Relaxed surfaces of Ta3N (R-3c)

Miller indices refer to the conventional cell with roughly a = 5.2 Å, c = 14.7 Å. A slab's termination, or an adsorbate's site, needn't be the most stable one. Unless it was free, the lattice is the bulk crystal's, which may come from another functional.

A (10-14) slab (8 N and 24 Ta atoms), relaxed in r2SCAN:
32
Lattice="5.2353 0 0 0 7.8081 0 0 0 25.4008" pbc="T T F"
Ta 0.803 2.163 7.868
Ta 4.432 6.067 7.868
N 2.579 1.325 8.371
N 2.657 5.229 8.371
Ta 3.417 3.253 8.575
Ta 1.818 7.157 8.575
Ta 4.344 0.603 9.288
Ta 0.891 4.507 9.288
Ta 1.742 1.632 10.459
Ta 3.494 5.536 10.459
Ta 4.408 2.806 11.235
Ta 0.827 6.71 11.235
N 5.184 0.829 11.277
N 0.052 4.733 11.277
Ta 3.418 0.04 12.161
Ta 1.817 3.944 12.161
Ta 0.801 1.141 13.24
Ta 4.435 5.045 13.24
N 2.566 0.352 14.124
N 2.669 4.256 14.124
Ta 3.445 2.279 14.166
Ta 1.791 6.184 14.166
Ta 0.876 3.454 14.942
Ta 4.359 7.358 14.942
Ta 1.726 0.579 16.113
Ta 3.509 4.483 16.113
Ta 4.436 1.833 16.826
Ta 0.799 5.737 16.826
N 0.039 3.76 17.03
N 5.196 7.664 17.03
Ta 1.814 2.923 17.533
Ta 3.421 6.827 17.533

A (11-23) slab (20 N and 60 Ta atoms), relaxed in r2SCAN:
80
Lattice="9.0678 0 0 -3.0226 11.1847 0 0 0 26.4659" pbc="T T F"
N 6.267 4.465 7.603
N 0.335 2.285 8.393
Ta 6.357 6.294 8.431
N -1.267 7.925 8.412
Ta 1.839 0.855 8.505
Ta 8.009 0.673 8.642
Ta 7.801 3.674 8.625
Ta 0.148 6.405 8.58
Ta 4.778 3.793 8.701
Ta 5.142 0.742 8.758
Ta 3.532 6.393 8.766
Ta 6.281 9.338 8.796
Ta 3.326 9.424 8.78
Ta 1.707 3.794 8.9
Ta 0.219 9.374 8.901
N 3.269 0.135 9.744
N 1.681 5.73 9.745
Ta 3.292 2.051 10.733
Ta 6.359 2.337 10.716
Ta 1.738 7.649 10.715
Ta 0.313 2.115 10.831
Ta -1.247 7.659 10.814
Ta 4.79 7.876 10.75
N 4.681 3.621 10.924
N 3.17 9.208 10.935
Ta -0.041 5.038 11.022
Ta 6.016 5.232 10.99
Ta -1.567 10.666 10.982
Ta 3.077 5.004 11.136
Ta 4.546 10.809 11.108
Ta 1.583 10.597 11.161
N 7.634 1.482 12.111
N 6.1 7.055 12.098
Ta 1.61 3.548 13.047
Ta 0.075 9.119 13.018
Ta 4.685 3.396 13.119
Ta 3.179 8.947 13.127
Ta 7.716 3.311 13.181
N 0 4.901 13.233
Ta 6.203 8.906 13.157
N -1.511 10.493 13.233
Ta 2.865 0.896 13.309
Ta 5.889 0.855 13.339
Ta 4.382 6.406 13.347
Ta 1.352 6.491 13.285
Ta -0.075 0.683 13.447
Ta -1.61 6.254 13.419
N 2.968 2.747 14.367
N 1.433 8.32 14.355
Ta 5.991 4.799 15.33
Ta 4.462 10.39 15.305
Ta 0.041 4.764 15.444
Ta 1.499 10.177 15.358
N 5.898 0.594 15.531
Ta 3.052 4.57 15.476
N 4.387 6.181 15.542
Ta -1.456 10.321 15.484
Ta -0.313 7.687 15.635
Ta 4.277 1.926 15.716
Ta 1.247 2.143 15.651
Ta 2.709 7.465 15.75
Ta 5.776 7.751 15.733
Ta 7.33 2.153 15.751
N 7.387 4.072 16.721
N 5.799 9.667 16.721
Ta 8.848 0.428 17.565
Ta 7.361 6.008 17.566
Ta 5.741 0.378 17.686
Ta 2.787 0.464 17.67
Ta 5.536 3.409 17.7
Ta 3.926 9.06 17.708
Ta 4.289 6.009 17.765
Ta 1.266 6.128 17.841
Ta 1.059 9.129 17.824
Ta -0.148 3.397 17.886
Ta 2.71 3.508 18.035
Ta -1.839 8.947 17.961
N 1.267 1.877 18.054
N -0.335 7.517 18.073
N 2.8 5.337 18.862

A (10-10) slab (14 N and 42 Ta atoms), relaxed in r2SCAN:
56
Lattice="5.2353 0 0 0 14.8256 0 0 0 24.0008" pbc="T T F"
N 2.551 2.329 7.521
N 2.684 9.742 7.521
Ta 4.156 1.194 7.596
Ta 1.079 8.607 7.596
Ta 4.374 5.847 7.727
Ta 0.861 13.26 7.727
Ta 0.806 3.358 7.819
Ta 4.429 10.771 7.819
N 0.07 7.259 8.915
N 5.166 14.672 8.915
Ta 1.697 1.01 8.979
Ta 3.454 3.583 8.993
Ta 1.832 6.08 8.967
Ta 3.538 8.423 8.979
Ta 1.781 10.996 8.993
Ta 3.403 13.493 8.967
Ta 4.395 1.19 10.44
Ta 0.84 8.603 10.44
Ta 0.845 3.736 10.534
N 2.638 4.869 10.532
Ta 4.39 11.148 10.534
N 2.597 12.282 10.532
Ta 4.443 6.047 10.55
Ta 0.792 13.459 10.55
Ta 1.775 1.307 11.955
N 0 2.471 12
Ta 3.46 3.635 12.045
Ta 1.817 6.177 12
Ta 3.46 8.719 11.955
N 0 9.884 12
Ta 1.775 11.048 12.045
Ta 3.419 13.59 12
N 2.597 0.072 13.469
Ta 4.39 1.206 13.466
Ta 4.443 6.308 13.451
N 2.638 7.485 13.469
Ta 0.845 8.619 13.466
Ta 0.792 13.721 13.451
Ta 0.84 3.752 13.561
Ta 4.395 11.165 13.561
Ta 1.781 1.359 15.008
Ta 3.538 3.932 15.022
Ta 1.832 6.275 15.033
Ta 3.454 8.771 15.008
Ta 1.697 11.344 15.022
Ta 3.403 13.687 15.033
N 0.07 5.096 15.085
N 5.166 12.509 15.085
Ta 4.429 1.584 16.181
Ta 0.806 8.997 16.181
Ta 4.374 6.507 16.274
Ta 0.861 13.92 16.274
Ta 1.079 3.747 16.405
Ta 4.156 11.16 16.405
N 2.684 2.613 16.48
N 2.551 10.026 16.48

A (10-11) slab (12 N and 36 Ta atoms), relaxed in r2SCAN:
48
Lattice="5.2353 0 0 0 10.3356 0 0 0 27.907" pbc="T T F"
Ta 3.592 3.453 7.735
N 0.038 0.019 8.519
N 2.633 5.086 8.471
Ta 1.789 1.129 8.551
Ta 4.431 6.195 8.614
Ta 0.882 3.958 8.909
Ta 3.696 9.19 8.913
Ta 4.373 1.586 9.608
Ta 1.846 6.652 9.684
Ta 0.891 9.505 10.278
Ta 3.451 4.306 10.407
N 2.612 8.407 10.632
N 5.229 3.228 10.747
Ta 1.735 2.123 11.118
Ta 4.371 7.326 11.092
Ta 0.809 4.938 11.734
Ta 3.423 10.084 11.694
Ta 1.709 7.716 12.542
Ta 4.335 2.491 12.56
N 2.567 1.3 12.899
N 5.181 6.502 12.888
Ta 0.786 0.115 13.197
Ta 3.4 5.328 13.2
Ta 1.673 2.949 13.954
Ta 4.268 8.117 13.954
Ta 3.4 0.57 14.707
Ta 0.786 5.784 14.71
N 2.567 4.599 15.008
N 5.181 9.732 15.019
Ta 4.335 3.408 15.347
Ta 1.709 8.518 15.365
Ta 0.809 0.961 16.173
Ta 3.423 6.15 16.213
Ta 1.735 3.775 16.789
Ta 4.371 8.908 16.815
N 5.229 2.671 17.16
N 2.612 7.828 17.275
Ta 3.451 1.592 17.5
Ta 0.891 6.729 17.629
Ta 1.846 9.582 18.223
Ta 4.373 4.313 18.299
Ta 0.882 1.94 18.998
Ta 3.696 7.045 18.994
Ta 4.431 10.039 19.293
N 2.633 0.812 19.436
Ta 1.789 4.77 19.356
N 0.038 5.88 19.388
Ta 3.592 2.446 20.172

A (01-12) slab (12 N and 36 Ta atoms), relaxed in r2SCAN:
48
Lattice="5.7929 0 0 0 10.4705 0 0 0 26.5034" pbc="T T F"
Ta 0.389 1.525 7.698
Ta 3.34 1.654 7.685
Ta 5.084 9.27 8.735
Ta 5.181 3.874 8.765
Ta 2.296 9.945 8.988
Ta 2.297 4.705 9.125
N 3.319 8.155 9.149
N 0.467 5.623 9.224
N 0.482 0.375 9.449
N 3.362 2.935 9.351
Ta 4.378 6.475 9.78
Ta 4.428 1.187 10.059
Ta 1.444 7.342 10.072
Ta 1.53 2.102 10.218
Ta 0.586 4.598 11.335
Ta 3.802 8.824 11.292
Ta 0.638 9.831 11.325
Ta 3.828 3.581 11.387
Ta 2.933 6.079 12.353
Ta 2.933 0.862 12.523
Ta 0.04 7.023 12.723
Ta 0.025 1.824 12.81
N 3.962 7.832 13.187
N 1.062 0 13.252
N 3.954 2.639 13.316
N 1.062 5.235 13.252
Ta 2.098 8.647 13.693
Ta 2.083 3.448 13.78
Ta 4.983 9.608 13.98
Ta 4.983 4.392 14.15
Ta 4.089 6.89 15.117
Ta 1.486 0.64 15.178
Ta 4.114 1.646 15.211
Ta 1.538 5.872 15.169
Ta 0.593 8.369 16.285
Ta 0.68 3.128 16.431
Ta 3.489 9.283 16.444
Ta 3.538 3.995 16.724
N 1.642 10.095 17.055
N 4.554 7.536 17.153
N 1.657 4.847 17.28
N 4.598 2.315 17.355
Ta 5.619 5.765 17.378
Ta 5.62 0.526 17.516
Ta 2.735 6.597 17.738
Ta 2.833 1.201 17.768
Ta 4.576 8.817 18.818
Ta 1.734 8.945 18.806

A (0001) slab (12 N and 36 Ta atoms), relaxed in r2SCAN:
48
Lattice="5.2353 0 0 0 9.0678 0 0 0 29.7256" pbc="T T F"
N 5.127 0.388 7.732
Ta 0.768 4.853 8.619
Ta 3.444 0.285 8.735
Ta 0.793 1.853 8.744
Ta 0.827 7.928 8.656
Ta 3.434 6.379 8.761
Ta 3.321 3.613 8.891
N 2.575 1.824 9.917
N 0.007 6.341 9.904
Ta 1.821 6.26 11.006
Ta 4.349 1.749 11.06
Ta 1.764 0.241 11.171
Ta 1.735 3.246 11.232
Ta 4.434 4.803 11.186
Ta 4.407 7.827 11.187
N 5.204 3.18 12.397
N 2.613 7.71 12.36
Ta 0.822 7.574 13.535
Ta 0.803 1.573 13.614
Ta 3.434 3.05 13.552
Ta 3.433 6.117 13.594
Ta 3.446 0.078 13.709
Ta 0.834 4.619 13.717
N 0 0 14.863
N 2.618 4.534 14.863
Ta 4.401 4.448 16.009
Ta 1.789 8.99 16.017
Ta 1.802 2.951 16.132
Ta 4.432 7.495 16.111
Ta 4.413 1.494 16.191
Ta 1.801 6.017 16.173
N 0.031 5.888 17.328
N 2.622 1.358 17.366
Ta 0.828 1.241 18.538
Ta 0.801 4.265 18.539
Ta 3.5 5.822 18.493
Ta 3.471 8.827 18.554
Ta 3.414 2.807 18.719
Ta 0.886 7.318 18.665
N 5.228 2.727 19.821
N 2.66 7.244 19.809
Ta 1.915 5.454 20.835
Ta 1.802 2.688 20.964
Ta 4.442 7.215 20.981
Ta 1.792 8.783 20.99
Ta 4.408 1.14 21.07
Ta 4.468 4.214 21.107
N 0.108 8.68 21.993

A (20-25) slab (24 N and 72 Ta atoms), relaxed in r2SCAN:
96
Lattice="10.4705 0 0 -2.6176 12.4414 0 0 0 25.7055" pbc="T T F"
N 10.002 0.052 7.431
Ta 9.54 1.865 8.146
Ta 3.345 4.749 8.147
Ta 8.564 4.757 8.134
Ta 4.242 1.843 8.187
N 5.165 3.739 8.277
N -0.087 3.783 8.312
Ta 5.976 11.495 8.286
Ta 1.157 11.419 8.373
Ta 1.811 8.591 8.748
Ta 7.008 8.67 8.781
Ta 0.766 5.615 8.94
Ta 5.985 5.631 8.959
Ta 1.608 2.81 9.143
Ta 6.877 2.819 9.108
Ta -1.782 12.267 9.077
N 0.084 7.618 9.17
N 5.305 7.659 9.207
Ta 6.014 0.034 9.439
Ta -0.784 9.469 9.709
Ta 4.404 9.492 9.778
Ta 3.544 6.765 9.933
Ta 8.773 6.774 9.907
N -0.017 11.408 10.071
N 5.15 11.422 10.203
Ta 4.33 3.609 10.402
Ta 9.559 3.665 10.431
Ta 3.357 0.853 10.589
Ta 8.627 0.891 10.573
Ta 7.02 10.522 10.833
Ta 1.726 10.42 10.945
N 2.501 2.712 11.098
N 7.744 2.734 11.112
Ta 0.968 7.547 11.233
Ta 6.19 7.555 11.26
Ta 1.81 4.7 11.389
Ta 7.055 4.718 11.377
Ta 0.719 1.75 11.802
Ta 5.974 1.785 11.853
N 2.735 6.549 11.924
N 7.99 6.583 11.898
Ta -0.918 11.441 12.023
Ta 4.325 11.359 12.151
Ta -1.627 8.527 12.294
Ta 3.563 8.485 12.358
Ta -0.723 5.592 12.622
Ta 4.505 5.556 12.604
N 7.876 10.371 12.81
N 2.595 10.331 12.895
Ta 3.341 2.669 13.083
Ta 8.583 2.705 13.102
Ta 6.907 12.218 13.347
Ta 1.627 12.176 13.411
Ta 6.145 9.343 13.555
Ta 0.918 9.262 13.683
N -0.117 1.712 13.782
N 5.098 1.678 13.807
Ta 1.899 6.511 13.903
Ta 7.114 6.476 13.852
Ta 6.034 3.543 14.328
Ta 0.808 3.561 14.316
Ta 6.898 0.706 14.445
Ta 1.649 0.714 14.473
N 0.117 5.549 14.608
N 5.345 5.527 14.593
Ta -1.726 10.283 14.761
Ta 3.451 10.18 14.872
Ta -0.74 7.408 15.116
Ta 4.461 7.37 15.133
Ta 3.529 4.596 15.275
Ta 8.758 4.652 15.303
N 5.321 9.28 15.502
N 0.017 9.295 15.634
Ta 4.315 1.488 15.799
Ta 9.545 1.496 15.772
Ta 6.066 11.211 15.928
Ta 0.784 11.234 15.997
Ta 7.074 8.227 16.266
N 2.533 0.643 16.536
N 7.783 0.602 16.498
Ta 6.211 5.442 16.597
Ta 1.01 5.451 16.563
Ta 1.782 8.435 16.629
Ta 7.104 2.63 16.747
Ta 1.851 2.646 16.765
Ta 3.463 12.032 16.924
Ta -1.811 12.112 16.958
Ta -1.157 9.284 17.332
N 2.704 4.478 17.393
N 7.923 4.522 17.429
Ta 4.495 9.207 17.419
Ta 8.846 6.418 17.519
Ta -0.727 3.512 17.558
Ta 4.524 3.504 17.571
Ta 3.548 6.396 17.56
N 3.086 8.209 18.275

A (11-26) slab (12 N and 36 Ta atoms), relaxed in r2SCAN:
48
Lattice="7.8081 0 0 -3.5102 8.3608 0 0 0 24.4963" pbc="T T F"
N 4.417 3.337 7.55
Ta 2.372 4.182 7.52
Ta 1.46 6.951 7.614
Ta 3.639 1.387 7.749
N 0.54 3.406 7.721
Ta 6.416 2.641 8.032
Ta 3.768 8.231 8.242
Ta 5.079 5.218 8.26
Ta 1.2 1.99 9.135
Ta 0.011 4.924 9.051
Ta -1.144 7.599 9.226
N 4.683 6.815 9.537
N 0.83 6.827 9.598
Ta 3.935 3.189 9.794
Ta 5.109 0.441 9.86
Ta 2.757 5.905 9.905
Ta -1.131 2.833 10.897
Ta -2.274 5.623 11.14
Ta 4.293 8.302 11.051
N 0.796 1.946 11.244
N 4.737 1.985 11.32
Ta 2.764 1.096 11.552
Ta 0.407 6.644 11.641
Ta 1.591 3.867 11.734
Ta 4.282 3.516 12.762
Ta 5.466 0.739 12.855
Ta 3.11 6.287 12.945
N 1.137 5.398 13.176
N 5.077 5.437 13.252
Ta 0.339 1.761 13.356
Ta -1.93 7.442 13.445
Ta -0.804 4.55 13.599
Ta 3.116 1.478 14.591
Ta 0.764 6.942 14.636
Ta 1.938 4.194 14.702
N 5.044 0.556 14.898
N 1.191 0.568 14.959
Ta 3.507 8.145 15.271
Ta 5.862 2.459 15.445
Ta 4.674 5.393 15.362
Ta 0.794 2.165 16.236
Ta -1.405 7.512 16.254
Ta -0.542 4.742 16.464
Ta 2.234 5.996 16.747
N 5.333 3.977 16.775
Ta 4.413 0.433 16.883
N 1.456 4.047 16.947
Ta 3.501 3.202 16.976

A (11-20) slab (16 N and 48 Ta atoms), relaxed in r2SCAN:
64
Lattice="7.8081 0 0 -1.5753 11.4783 0 0 0 25.3705" pbc="T T F"
N 7.7 0.184 7.646
N 2.437 11.294 7.646
Ta 5.856 0 8.453
Ta 0.433 1.85 8.532
Ta 2.614 3.916 8.498
Ta -0.286 7.563 8.498
Ta 1.896 9.628 8.532
Ta 5.068 5.739 8.836
Ta 3.137 1.097 8.943
Ta -0.809 10.381 8.943
Ta 5.44 2.875 9.241
Ta 4.697 8.603 9.241
Ta 0 4.823 9.275
Ta 2.329 6.655 9.275
N 3.47 2.919 10.078
N 7.383 2.941 10.107
N 2.753 8.537 10.107
N -1.141 8.56 10.078
Ta 6.935 1.063 11.024
Ta 3.201 10.415 11.024
Ta 1.545 2.902 11.069
Ta 3.95 4.714 11.113
Ta 6.187 6.765 11.113
Ta 0.784 8.576 11.069
Ta 1.952 0 11.515
Ta 4.278 1.844 11.716
Ta 5.859 9.635 11.716
Ta 6.563 3.925 11.798
Ta 1.164 5.739 11.816
Ta 3.573 7.553 11.798
N 0.027 0.004 12.603
N 2.302 11.474 12.603
N 3.143 5.743 12.768
N 6.993 5.735 12.768
Ta 5.856 0 13.555
Ta 0.457 1.814 13.572
Ta 1.872 9.664 13.572
Ta 2.742 3.895 13.655
Ta -0.414 7.583 13.655
Ta 5.068 5.739 13.856
Ta 3.071 1.025 14.257
Ta 5.476 2.837 14.302
Ta 0.085 4.676 14.346
Ta 2.244 6.802 14.346
Ta 4.661 8.641 14.302
Ta -0.742 10.453 14.257
N -0.363 2.798 15.264
N 3.551 2.821 15.292
N 2.692 8.68 15.264
N 6.586 8.658 15.292
Ta 7.021 0.916 16.096
Ta 1.58 2.864 16.13
Ta 0.748 8.614 16.13
Ta 3.116 10.563 16.096
Ta 3.883 4.642 16.428
Ta 6.254 6.836 16.428
Ta 1.952 0 16.534
Ta 6.588 3.889 16.839
Ta 3.549 7.589 16.839
Ta 4.406 1.823 16.872
Ta 1.164 5.739 16.917
Ta 5.731 9.655 16.872
N -0.68 5.555 17.724
N 3.008 5.923 17.724

A (01-15) slab (20 N and 60 Ta atoms), relaxed in r2SCAN:
80
Lattice="5.2353 0 0 0 18.0579 0 0 0 27.3078" pbc="T T F"
Ta 1.215 6.355 7.843
Ta 0.853 0.867 8.036
N 0.318 2.818 8.077
Ta 3.595 10.073 8.112
N 3.001 12.011 8.161
Ta 4.562 4.542 8.456
Ta 1.896 13.702 8.62
Ta 3.551 17.702 8.725
Ta 1.199 8.746 8.919
N 2.723 5.491 9.096
Ta 1.902 3.489 9.217
N 0.088 14.525 9.205
Ta 3.748 7.343 9.319
Ta 4.542 12.583 9.406
Ta 0.931 16.437 9.434
Ta 4.368 2.065 9.788
Ta 1.756 11.25 9.858
Ta 3.566 15.193 10.199
Ta 1.021 6.21 10.415
N 2.616 17.079 10.522
N 5.205 8.111 10.627
Ta 1.7 0.942 10.731
Ta 4.226 10.017 10.783
Ta 3.458 4.937 11.152
Ta 0.818 14.134 11.307
Ta 4.387 17.701 11.543
N 5.152 1.635 11.72
Ta 1.592 8.846 11.739
N 2.489 10.806 11.825
Ta 0.773 3.585 11.855
Ta 3.328 12.785 11.971
Ta 4.14 7.442 12.364
Ta 1.765 16.584 12.421
Ta 3.336 2.267 12.686
Ta 0.705 11.513 12.816
N 2.503 4.224 12.932
N 5.052 13.451 13.071
Ta 1.563 6.136 13.183
Ta 4.279 15.426 13.364
Ta 0.697 1.114 13.654
Ta 3.406 10.143 13.654
Ta 4.279 4.861 13.944
Ta 1.563 14.15 14.125
N 5.052 6.835 14.237
N 2.503 16.063 14.376
Ta 0.705 8.773 14.492
Ta 3.336 18.019 14.622
Ta 1.765 3.703 14.887
Ta 4.14 12.844 14.943
Ta 3.328 7.501 15.337
N 2.489 9.481 15.483
Ta 0.773 16.701 15.452
N 5.152 0.594 15.587
Ta 1.592 11.44 15.568
Ta 4.387 2.586 15.765
Ta 0.818 6.153 16.001
Ta 3.458 15.349 16.155
Ta 4.226 10.269 16.524
Ta 1.7 1.286 16.577
N 5.205 12.176 16.681
N 2.616 3.208 16.785
Ta 1.021 14.077 16.893
Ta 3.566 5.093 17.109
Ta 4.368 0.164 17.52
Ta 1.756 9.037 17.45
Ta 0.931 3.85 17.873
Ta 4.542 7.703 17.902
Ta 3.748 12.944 17.989
N 0.088 5.762 18.103
Ta 1.902 16.798 18.09
N 2.723 14.795 18.212
Ta 1.199 11.54 18.388
Ta 3.551 2.584 18.582
Ta 1.896 6.585 18.687
Ta 4.562 15.744 18.852
N 3.001 8.276 19.146
Ta 3.595 10.214 19.196
N 0.318 17.468 19.231
Ta 0.853 1.361 19.272
Ta 1.215 13.932 19.465

A (02-21) slab (20 N and 60 Ta atoms), relaxed in r2SCAN:
80
Lattice="5.2353 0 0 0 19.9973 0 0 0 26.1045" pbc="T T F"
N 4.367 7.309 7.688
Ta 2.923 8.609 8.133
Ta 1.344 10.867 8.13
Ta 4.006 0.783 8.201
Ta 0.407 18.526 8.241
N 2.352 4.459 8.56
Ta 3.989 5.603 8.618
N 5.013 14.541 8.629
Ta 0.647 3.488 8.669
Ta 3.289 13.596 8.666
Ta 1.358 15.745 8.762
Ta 0.362 8.156 9.105
Ta 3.054 18.176 9.265
Ta 4.144 10.731 9.416
Ta 1.537 0.68 9.504
N 2.361 11.993 9.599
N 4.995 1.908 9.674
Ta 3.208 3.104 10.006
Ta 0.579 13.146 10.019
Ta 1.591 5.751 10.126
Ta 4.194 15.79 10.196
Ta 3.242 8.207 10.838
N 5.055 9.281 10.804
Ta 1.611 10.414 10.836
Ta 0.638 18.193 10.924
N 2.445 19.267 10.934
Ta 4.23 0.397 10.954
Ta 3.272 12.833 11.421
Ta 0.666 2.814 11.451
Ta 4.327 5.39 11.517
Ta 1.705 15.424 11.572
N 2.491 6.591 11.883
N 5.11 16.6 11.977
Ta 0.682 7.838 12.27
Ta 4.423 10.485 12.393
Ta 3.294 17.827 12.389
Ta 1.796 0.481 12.499
Ta 3.467 2.863 13.034
Ta 0.852 12.874 13.001
N 0 3.971 13.052
Ta 1.768 5.08 13.07
N 2.618 13.97 13.052
Ta 4.383 15.066 13.103
Ta 3.439 7.462 13.605
Ta 1.941 10.113 13.716
Ta 0.812 17.455 13.711
Ta 4.553 0.105 13.834
N 0.125 11.34 14.127
N 2.745 1.352 14.222
Ta 3.531 12.516 14.533
Ta 0.908 2.552 14.587
Ta 4.569 5.129 14.654
Ta 1.963 15.107 14.684
Ta 1.005 7.546 15.15
N 2.79 8.673 15.171
Ta 4.598 9.747 15.181
Ta 3.625 17.526 15.269
N 0.18 18.659 15.3
Ta 1.994 19.733 15.266
Ta 1.041 12.15 15.908
Ta 3.644 2.192 15.978
Ta 2.027 4.839 16.099
Ta 4.657 14.794 16.085
N 0.241 6.035 16.43
N 2.874 15.947 16.505
Ta 3.698 7.263 16.601
Ta 1.091 17.209 16.689
Ta 2.182 9.764 16.84
Ta 4.874 19.784 16.999
Ta 3.877 12.196 17.343
Ta 4.588 4.455 17.436
Ta 1.946 14.344 17.439
Ta 1.247 2.339 17.487
N 2.883 3.484 17.544
N 0.222 13.399 17.475
Ta 1.229 7.159 17.904
Ta 4.828 9.414 17.864
Ta 3.891 17.073 17.974
Ta 2.313 19.331 17.971
N 0.869 0.633 18.416
